Relaxed surfaces of Th2CuSi3Al2 (P3m1)

Miller indices refer to the conventional cell with roughly a = 4.2 Å, c = 10.9 Å. A slab's termination, or an adsorbate's site, needn't be the most stable one. Unless it was free, the lattice is the bulk crystal's, which may come from another functional.

A (0001) slab (2 Al, 1 Cu, 3 Si and 2 Th atoms), relaxed in r2SCAN with the first 2 atoms held:
8
Lattice="4.1529 0 0 -2.0765 3.5965 0 0 0 24.7365" pbc="T T F"
Cu 0 2.398 12.29
Si 2.076 1.199 12.41
Al 0 2.398 8.001
Si 2.076 1.199 8.279
Th 0 0 10.329
Th 0 0 14.405
Si 0 2.398 16.438
Al 2.076 1.199 16.729

A (01-12) slab (8 Al, 4 Cu, 12 Si and 8 Th atoms), relaxed in r2SCAN with the first 14 atoms held:
32
Lattice="4.1529 0 0 0 13.16 0 0 0 26.6997" pbc="T T F"
Cu 2.076 0.596 11.385
Th 0 11.473 11.443
Si 2.076 9.216 11.485
Th 2.076 3.659 12.249
Si 0 5.906 12.214
Si 0 1.352 12.323
Al 2.076 7.1 12.866
Al 2.076 10.005 13.834
Cu 0 2.562 14.397
Th 2.076 0.279 14.455
Si 0 11.182 14.497
Si 2.076 7.872 15.226
Si 2.076 3.318 15.335
Th 0 5.625 15.261
Al 2.076 6.115 8.272
Si 0 7.353 8.374
Th 2.076 9.535 8.581
Cu 0 11.674 8.638
Si 2.076 3.807 8.965
Si 2.076 12.576 9.273
Th 0 1.682 9.365
Al 0 4.985 9.841
Al 0 8.01 10.799
Al 0 9.094 15.91
Al 0 12.163 16.832
Th 0 2.303 17.358
Cu 2.076 4.628 17.366
Si 2.076 0.16 17.759
Si 0 5.379 18.248
Th 2.076 7.508 18.165
Si 0 9.762 18.337
Al 2.076 10.994 18.406

A (01-13) slab (10 Al, 5 Cu, 15 Si and 10 Th atoms), relaxed in r2SCAN with the first 12 atoms held:
40
Lattice="4.1529 0 0 -2.0765 15.4228 0 0 0 27.1084" pbc="T T F"
Si 0 1.713 11.376
Si 0 11.778 11.589
Si 2.076 8.674 12.95
Cu 0 3.305 13.174
Th 0 6.477 13.423
Al 0 9.972 13.356
Th 2.076 1.077 13.677
Al 0 13.01 13.738
Si 2.076 4.229 13.946
Si 2.076 14.294 14.159
Si 0 11.19 15.52
Cu 2.076 5.821 15.744
Si 2.076 3.662 7.813
Al 0 5.046 8.163
Cu 2.076 13.689 8.31
Th 0 1.593 8.356
Al 0 7.795 8.503
Th 0 11.546 8.672
Si 2.076 9.237 8.8
Si 0 14.709 8.77
Si 0 6.115 10.449
Cu 2.076 0.792 10.655
Al 2.076 7.479 10.72
Th 2.076 4.007 10.862
Al 2.076 10.447 11.065
Th 2.076 13.992 11.104
Th 2.076 8.963 15.937
Al 2.076 12.524 16.027
Th 0 3.554 16.26
Al 0 0.051 16.38
Si 0 6.699 16.511
Si 2.076 1.414 16.661
Cu 0 8.358 18.227
Si 2.076 13.727 18.312
Th 0 11.369 18.48
Al 0 15.171 18.617
Th 2.076 5.972 18.745
Al 2.076 2.519 18.934
Si 2.076 9.267 18.921
Si 0 3.906 19.317
